Relaxed structures: Pm-3m ScAl3(100) on R-3m CuAlO2(01-12)

2 cells of ScAl3(100) on 2 of CuAlO2(01-12), with [01-1] along [2-1-10]; the film is strained by +1.9% and −1.7% in the plane and +0.1% along its normal. The learned potential PET-MAD placed the film on the substrate, for up to three pairs of terminations. DFT then relaxed up to 6 Å on each side of the interface, with the rest of the substrate held and the rest of the film rigid, and the same atoms of each slab alone.

The interface (34 Al, 16 Cu, 32 O and 6 Sc atoms), relaxed in r2SCAN+rVV10:
88
Lattice="5.6686 0 0 0 5.8806 0 0 0 43.2" pbc="T T F"
O 1.416 2.818 6.666
O 4.25 2.818 6.666
Cu 1.417 1.032 7.154
Cu 4.252 1.032 7.154
Al 2.834 3.791 7.23
Al 5.668 3.791 7.23
O 1.416 5.087 7.575
O 4.251 5.087 7.575
O 2.833 3.541 9.063
O 5.668 3.541 9.063
Cu 0.001 1.752 9.535
Cu 2.835 1.752 9.535
Al 1.416 4.711 9.505
Al 4.25 4.711 9.505
O 0 5.853 10.013
O 2.834 5.853 10.013
O 1.417 4.255 11.361
O 4.251 4.255 11.361
Cu 1.417 2.466 11.871
Cu 4.252 2.466 11.871
Al 0 5.406 11.871
Al 2.834 5.406 11.871
O 1.417 0.677 12.389
O 4.252 0.677 12.389
O 0 4.937 13.71
O 2.834 4.937 13.71
Al 1.417 0.208 14.228
Al 4.252 0.208 14.228
Cu 0 3.148 14.228
Cu 2.834 3.148 14.228
O 0 1.36 14.746
O 2.834 1.36 14.746
O 1.417 5.62 16.068
O 4.252 5.62 16.068
Al 0 0.891 16.586
Al 2.834 0.891 16.586
Cu 1.417 3.832 16.586
Cu 4.252 3.832 16.586
O 1.417 2.043 17.104
O 4.252 2.043 17.104
O 0 0.422 18.425
O 2.834 0.422 18.425
Al 1.417 1.574 18.944
Al 4.252 1.574 18.944
Cu 0 4.515 18.944
Cu 2.834 4.515 18.944
O 0.003 2.73 19.469
O 2.833 2.729 19.47
O 1.417 1.099 20.786
O 4.253 1.109 20.78
Cu 1.417 5.182 21.246
Cu 4.254 5.196 21.229
Al 0.005 2.24 21.309
Al 2.834 2.238 21.311
O 1.424 3.427 21.847
O 4.256 3.446 21.821
O 2.852 1.782 23.129
O 5.649 1.781 23.131
Al 4.284 2.969 23.603
Al 1.451 2.903 23.651
O 0.075 3.921 24.377
O 2.898 3.883 24.442
Cu 5.16 0.389 24.537
Cu 2.316 0.42 24.636
Al 3.232 4.246 26.217
Al 0.32 4.351 26.163
Al 3.647 1.183 26.416
Al 0.745 1.311 26.366
Al 2.001 2.736 28.29
Sc 4.827 2.78 28.352
Sc 1.997 5.644 28.411
Al 4.839 5.699 28.404
Al 0.574 1.276 30.416
Al 3.403 1.299 30.415
Al 0.588 4.199 30.412
Al 3.416 4.222 30.415
Al 1.996 2.749 32.454
Sc 4.827 2.749 32.457
Sc 1.992 5.689 32.457
Al 4.83 5.689 32.454
Al 0.579 1.281 34.525
Al 3.416 1.279 34.525
Al 0.582 4.219 34.525
Al 3.413 4.221 34.525
Sc 4.828 2.752 36.533
Sc 1.994 5.692 36.533
Al 1.995 2.752 36.551
Al 4.829 5.692 36.551

The strained slab of Pm-3m ScAl3(100) alone (18 Al and 6 Sc atoms), relaxed in r2SCAN+rVV10:
24
Lattice="5.6686 0 0 0 5.8806 0 0 0 24" pbc="T T F"
Al 0.617 1.37 6.868
Al 3.45 1.369 6.87
Al 0.616 4.31 6.87
Al 3.451 4.31 6.868
Al 2.033 2.839 8.912
Al 4.868 5.78 8.912
Sc 4.868 2.839 8.951
Sc 2.033 5.78 8.951
Al 0.617 1.369 10.99
Al 3.451 1.369 10.99
Al 0.617 4.309 10.99
Al 3.451 4.309 10.99
Al 2.037 2.838 13.035
Sc 4.868 2.838 13.037
Sc 2.034 5.779 13.037
Al 4.872 5.779 13.035
Al 0.62 1.371 15.105
Al 3.458 1.368 15.105
Al 0.623 4.309 15.105
Al 3.455 4.311 15.105
Al 2.037 2.842 17.131
Sc 4.87 2.842 17.113
Sc 2.035 5.782 17.113
Al 4.871 5.782 17.131

The interface (34 Al, 16 Cu, 32 O and 6 Sc atoms), relaxed in r2SCAN+rVV10:
88
Lattice="5.6686 0 0 0 5.8806 0 0 0 43.2" pbc="T T F"
O 1.416 2.818 6.7
O 4.25 2.818 6.7
Cu 1.417 1.032 7.188
Cu 4.252 1.032 7.188
Al 2.834 3.791 7.265
Al 5.668 3.791 7.265
O 1.416 5.087 7.609
O 4.251 5.087 7.609
O 2.833 3.541 9.098
O 5.668 3.541 9.098
Al 1.416 4.711 9.539
Al 4.25 4.711 9.539
Cu 0.001 1.752 9.569
Cu 2.835 1.752 9.569
O 0 5.853 10.047
O 2.834 5.853 10.047
O 1.417 4.255 11.395
O 4.251 4.255 11.395
Cu 1.417 2.466 11.905
Cu 4.252 2.466 11.905
Al 0 5.406 11.905
Al 2.834 5.406 11.905
O 1.417 0.677 12.423
O 4.252 0.677 12.423
O 0 4.937 13.744
O 2.834 4.937 13.744
Al 1.417 0.208 14.262
Al 4.252 0.208 14.262
Cu 0 3.148 14.262
Cu 2.834 3.148 14.262
O 0 1.36 14.781
O 2.834 1.36 14.781
O 1.417 5.62 16.102
O 4.252 5.62 16.102
Al 0 0.891 16.62
Al 2.834 0.891 16.62
Cu 1.417 3.832 16.62
Cu 4.252 3.832 16.62
O 1.417 2.043 17.138
O 4.252 2.043 17.138
O 0 0.422 18.46
O 2.834 0.422 18.46
Al 1.417 1.574 18.978
Al 4.252 1.574 18.978
Cu 0 4.515 18.978
Cu 2.834 4.515 18.978
O 0 2.731 19.487
O 2.834 2.73 19.494
O 1.411 1.121 20.824
O 4.257 1.121 20.824
Al 0 2.28 21.332
Al 2.834 2.265 21.339
Cu 1.391 5.218 21.307
Cu 4.277 5.218 21.307
O 1.406 3.446 21.831
O 4.263 3.446 21.831
O 0 1.84 23.223
O 2.834 1.849 23.151
Cu 0 0.032 23.713
Al 1.441 3.021 23.662
Al 4.228 3.021 23.662
O 0 4.108 24.245
O 2.834 4.085 24.238
Cu 2.832 0.279 24.393
Al 0.002 4.124 26.246
Sc 2.836 4.197 26.316
Sc 0.003 1.207 26.414
Al 2.837 1.243 26.562
Al 1.398 2.723 28.401
Al 4.276 2.724 28.401
Al 1.403 5.612 28.404
Al 4.271 5.612 28.404
Sc 0.002 1.218 30.462
Al 2.837 1.224 30.457
Al 0.002 4.158 30.493
Sc 2.837 4.162 30.463
Al 1.419 2.692 32.512
Al 4.254 2.689 32.511
Al 1.419 5.63 32.511
Al 4.254 5.632 32.512
Sc 5.667 1.22 34.535
Sc 2.833 4.16 34.535
Al 2.835 1.22 34.601
Al 0 4.161 34.601
Al 1.419 2.691 36.635
Al 4.253 2.694 36.639
Al 1.418 5.634 36.639
Al 4.253 5.631 36.635

The strained slab of Pm-3m ScAl3(100) alone (18 Al and 6 Sc atoms), relaxed in r2SCAN+rVV10:
24
Lattice="5.6686 0 0 0 5.8806 0 0 0 24" pbc="T T F"
Sc 0.006 1.321 6.826
Sc 2.84 4.261 6.826
Al 2.84 1.321 6.95
Al 0.006 4.261 6.95
Al 1.423 2.791 8.883
Al 4.258 2.791 8.883
Al 1.423 5.731 8.883
Al 4.258 5.731 8.883
Sc 0.006 1.32 10.953
Al 2.84 1.32 10.966
Al 0.006 4.261 10.965
Sc 2.841 4.261 10.953
Al 1.424 2.792 13.005
Al 4.258 2.789 13.004
Al 1.424 5.729 13.004
Al 4.258 5.732 13.005
Sc 0.003 1.319 15.028
Sc 2.837 4.26 15.028
Al 2.839 1.32 15.094
Al 0.005 4.26 15.094
Al 1.423 2.79 17.128
Al 4.257 2.793 17.132
Al 1.422 5.734 17.132
Al 4.257 5.731 17.128
